Relaxed crystal structures

Cs3AsO4 (I-42m), relaxed in r2SCAN:
{"group": "I-42m", "cell": {"a": 7.092, "c": 7.765}, "sites": [["As", "2a", 0, 0, 0], ["Cs", "2b", 0, 0, 0.5], ["Cs", "4d", 0, 0.5, 0.25], ["O", "8i", 0.1392, 0.1392, 0.1257]]}

HfAs2O7 (R-3), relaxed in r2SCAN:
{"group": "R-3", "cell": {"a": 5.406, "c": 20.114}, "sites": [["Hf", "3a", 0, 0, 0], ["As", "6c", 0, 0, 0.4151], ["O", "3b", 0, 0, 0.5], ["O", "18f", 0.0097, 0.4105, 0.2741]]}

CsAsO3 (Cmc21), relaxed in r2SCAN:
{"group": "Cmc2_1", "cell": {"a": 6.598, "b": 13.773, "c": 4.805}, "sites": [["Cs", "4a", 0, 0.3477, 0.07], ["As", "4a", 0, 0.0756, 0.1244], ["O", "4a", 0, 0.0432, 0.4844], ["O", "8b", 0.2155, 0.131, 0.0653]]}

Cs3AsO4 (Imm2), relaxed in r2SCAN:
{"group": "Imm2", "cell": {"a": 6.41, "b": 8.869, "c": 6.741}, "sites": [["Cs", "2a", 0, 0, 0], ["Cs", "4d", 0, 0.2412, 0.4954], ["As", "2b", 0, 0.5, 0.045], ["O", "4c", 0.2848, 0, 0.6929], ["O", "4d", 0, 0.3414, 0.9034]]}

Cs3AsO4 (R3m), relaxed in r2SCAN:
{"group": "R3m", "cell": {"a": 6.385, "c": 16.321}, "sites": [["As", "3a", 0, 0, 0], ["O", "3a", 0, 0, 0.1041], ["O", "9b", 0.8556, 0.1444, 0.9642], ["Cs", "3a", 0, 0, 0.2751], ["Cs", "3a", 0, 0, 0.5164], ["Cs", "3a", 0, 0, 0.7643]]}

Cs3AsO4 (Cm), relaxed in r2SCAN:
{"group": "Cm", "cell": {"a": 11.159, "b": 6.376, "c": 6.386, "beta": 122.24}, "sites": [["As", "2a", 0, 0, 0], ["O", "2a", 0.0648, 0, 0.3089], ["O", "2a", 0.8195, 0, 0.8423], ["O", "4b", 0.0543, 0.2171, 0.9189], ["Cs", "2a", 0.278, 0, 0.8196], ["Cs", "2a", 0.5282, 0, 0.5489], ["Cs", "2a", 0.7781, 0, 0.2937]]}

Ba2As2O7 (C2), relaxed in r2SCAN:
{"group": "C2", "cell": {"a": 7.729, "b": 10.387, "c": 5.106, "beta": 99.6}, "sites": [["Ba", "2b", 0, 0.31, 0.5], ["Ba", "2b", 0, 0.7062, 0.5], ["As", "4c", 0.2121, 0.014, 0.9242], ["O", "2a", 0, 0.0445, 0], ["O", "4c", 0.3476, 1.0063, 0.2142], ["O", "4c", 0.2405, 0.1471, 0.7519], ["O", "4c", 0.2164, 0.8785, 0.7496]]}

Cs3AsO4 (Imm2), relaxed in PBE0:
{"group": "Imm2", "cell": {"a": 6.466, "b": 8.919, "c": 6.783}, "sites": [["Cs", "2a", 0, 0, 0], ["Cs", "4d", 0, 0.2407, 0.5074], ["As", "2b", 0, 0.5, 0.0527], ["O", "4c", 0.2871, 0, 0.6991], ["O", "4d", 0, 0.3428, 0.9123]]}

Cs3AsO4 (Fmm2), relaxed in r2SCAN:
{"group": "Fmm2", "cell": {"a": 8.814, "b": 11.12, "c": 7.772}, "sites": [["Cs", "4a", 0, 0, 0], ["Cs", "8b", 0.25, 0.25, 0.2027], ["As", "4a", 0, 0, 0.502], ["O", "8c", 0, 0.1277, 0.3798], ["O", "8d", 0.1571, 0, 0.6291]]}

CsAsO3 (Pma2), relaxed in r2SCAN:
{"group": "Pma2", "cell": {"a": 5.311, "b": 6.698, "c": 5.885}, "sites": [["Cs", "2c", 0.25, 0.2818, 0.355], ["As", "2c", 0.25, 0.8481, 0.8803], ["O", "2a", 0, 0, -0.0159], ["O", "2c", 0.25, 0.8339, 0.6024], ["O", "2c", 0.25, 0.6538, 1.0477]]}
